Relaxed structures: In0.4375Ga0.5625As/AlAs on In0.375Al0.625As(001)

Each layer is strained to the substrate's lattice, and an alloy is one quasirandom cell.

A superlattice of the two layers (Al24As48Ga14In10), relaxed in r2SCAN:
96
Lattice="8.235 0 0 0 8.235 0 0 0 34.0918" pbc="T T T"
Ga 4.131 4.134 0.762
In 8.21 4.133 0.786
Ga 4.132 8.219 0.803
In 8.213 8.22 0.792
As 2.164 4.202 2.209
As 2.148 8.155 2.247
As 6.08 0.007 2.318
As 6.059 4.116 2.282
In 2.105 2.078 3.726
Ga 6.115 2.079 3.695
Ga 2.113 6.161 3.669
Ga 6.123 6.162 3.672
As 8.232 6.095 4.986
As 8.116 2.154 5.111
As 4.121 6.176 5.121
As 4.228 2.057 5.248
Ga 4.147 4.155 6.549
Ga 8.189 4.164 6.524
Ga 4.159 8.195 6.558
In 8.198 8.202 6.552
As 2.061 4.122 7.858
As 2.17 0.003 7.955
As 6.158 4.226 7.98
As 6.068 8.133 8.076
In 2.133 2.09 9.51
In 6.119 2.087 9.516
In 2.121 6.151 9.506
Ga 6.119 6.155 9.508
As 8.131 6.171 10.875
As 0.01 2.061 10.998
As 4.229 6.15 11.095
As 4.126 2.075 11.22
In 8.197 4.157 12.518
Ga 4.162 8.192 12.532
In 8.199 8.191 12.509
Ga 4.161 4.152 12.566
As 2.153 8.114 13.939
As 2.146 4.233 13.956
As 6.094 4.119 14.083
As 6.089 8.23 14.066
In 2.089 2.053 15.396
Ga 2.101 6.177 15.437
Ga 6.134 2.054 15.455
Ga 6.142 6.178 15.457
As 0.007 6.178 16.803
As 4.194 2.056 16.949
As 8.149 2.054 16.871
As 4.117 6.176 16.881
Al 8.221 4.13 18.213
Al 8.221 8.219 18.219
Al 4.132 4.13 18.267
Al 4.132 8.219 18.269
As 2.046 4.117 19.602
As 6.19 4.134 19.634
As 2.047 8.233 19.605
As 6.189 8.215 19.637
Al 2.053 2.058 20.986
Al 6.183 2.058 20.992
Al 2.052 6.174 20.989
Al 6.183 6.174 21.023
As 0.002 2.057 22.374
As 4.116 2.058 22.365
As 0.008 6.175 22.386
As 4.109 6.175 22.376
Al 0.003 0.001 23.754
Al 4.115 0.001 23.752
Al 0.003 4.114 23.754
Al 4.115 4.114 23.752
As 2.057 0 25.133
As 6.179 -0.001 25.129
As 2.057 4.115 25.132
As 6.179 4.116 25.128
Al 2.054 2.058 26.508
Al 6.182 2.058 26.507
Al 2.054 6.175 26.509
Al 6.182 6.175 26.508
As 0.002 2.06 27.898
As 4.117 2.059 27.868
As 0.001 6.174 27.903
As 4.117 6.175 27.872
Al 4.116 0.003 29.24
Al 4.116 4.114 29.243
Al 0.002 0.002 29.282
Al 0.002 4.114 29.288
As 2.083 0.002 30.643
As 6.153 0.008 30.631
As 2.085 4.115 30.65
As 6.151 4.109 30.638
Al 2.095 2.055 32.032
Al 6.14 2.055 32.028
Al 2.097 6.18 32.023
Al 6.143 6.18 31.993
As 8.233 2.057 33.308
As 8.222 6.179 33.275
As 4.138 6.186 33.448
As 4.119 2.05 33.481
